Relaxed surfaces of TeMgCa2O6 (R3)

Miller indices refer to the conventional cell with roughly a = 5.3 Å, c = 15.2 Å. A slab's termination, or an adsorbate's site, needn't be the most stable one. Unless it was free, the lattice is the bulk crystal's, which may come from another functional.

A (0001) slab (6 Ca, 3 Mg, 18 O and 3 Te atoms), relaxed in r2SCAN with the first 10 atoms held:
30
Lattice="5.4078 0 0 -2.7039 4.6833 0 0 0 29.0913" pbc="T T F"
Ca 0 3.122 12.507
O 1.673 0.297 13.33
O 4.314 1.3 13.33
O 2.125 3.086 13.33
Te 2.704 1.561 14.358
Mg 0 0 14.698
O 3.533 0.265 15.554
O 1.166 1.491 15.554
O 3.412 2.928 15.554
Ca 0 3.122 16.585
Ca 0 0 7.825
O -0.995 1.867 8.333
O 1.585 2.888 8.333
O -0.59 4.612 8.333
Te 0 3.122 9.372
Mg 2.704 1.561 9.526
O 0.834 1.811 10.553
O -1.553 3.055 10.553
O 0.718 4.5 10.553
Ca 0 0 11.572
Ca 2.704 1.561 17.454
O -0.63 1.502 18.393
O 1.718 3.387 18.393
O -1.088 4.478 18.393
Te 0 0 19.459
Mg 0 3.122 19.646
O 0.656 1.429 20.596
O -1.795 3.401 20.596
O 1.138 4.537 20.596
Ca 2.704 1.561 21.243
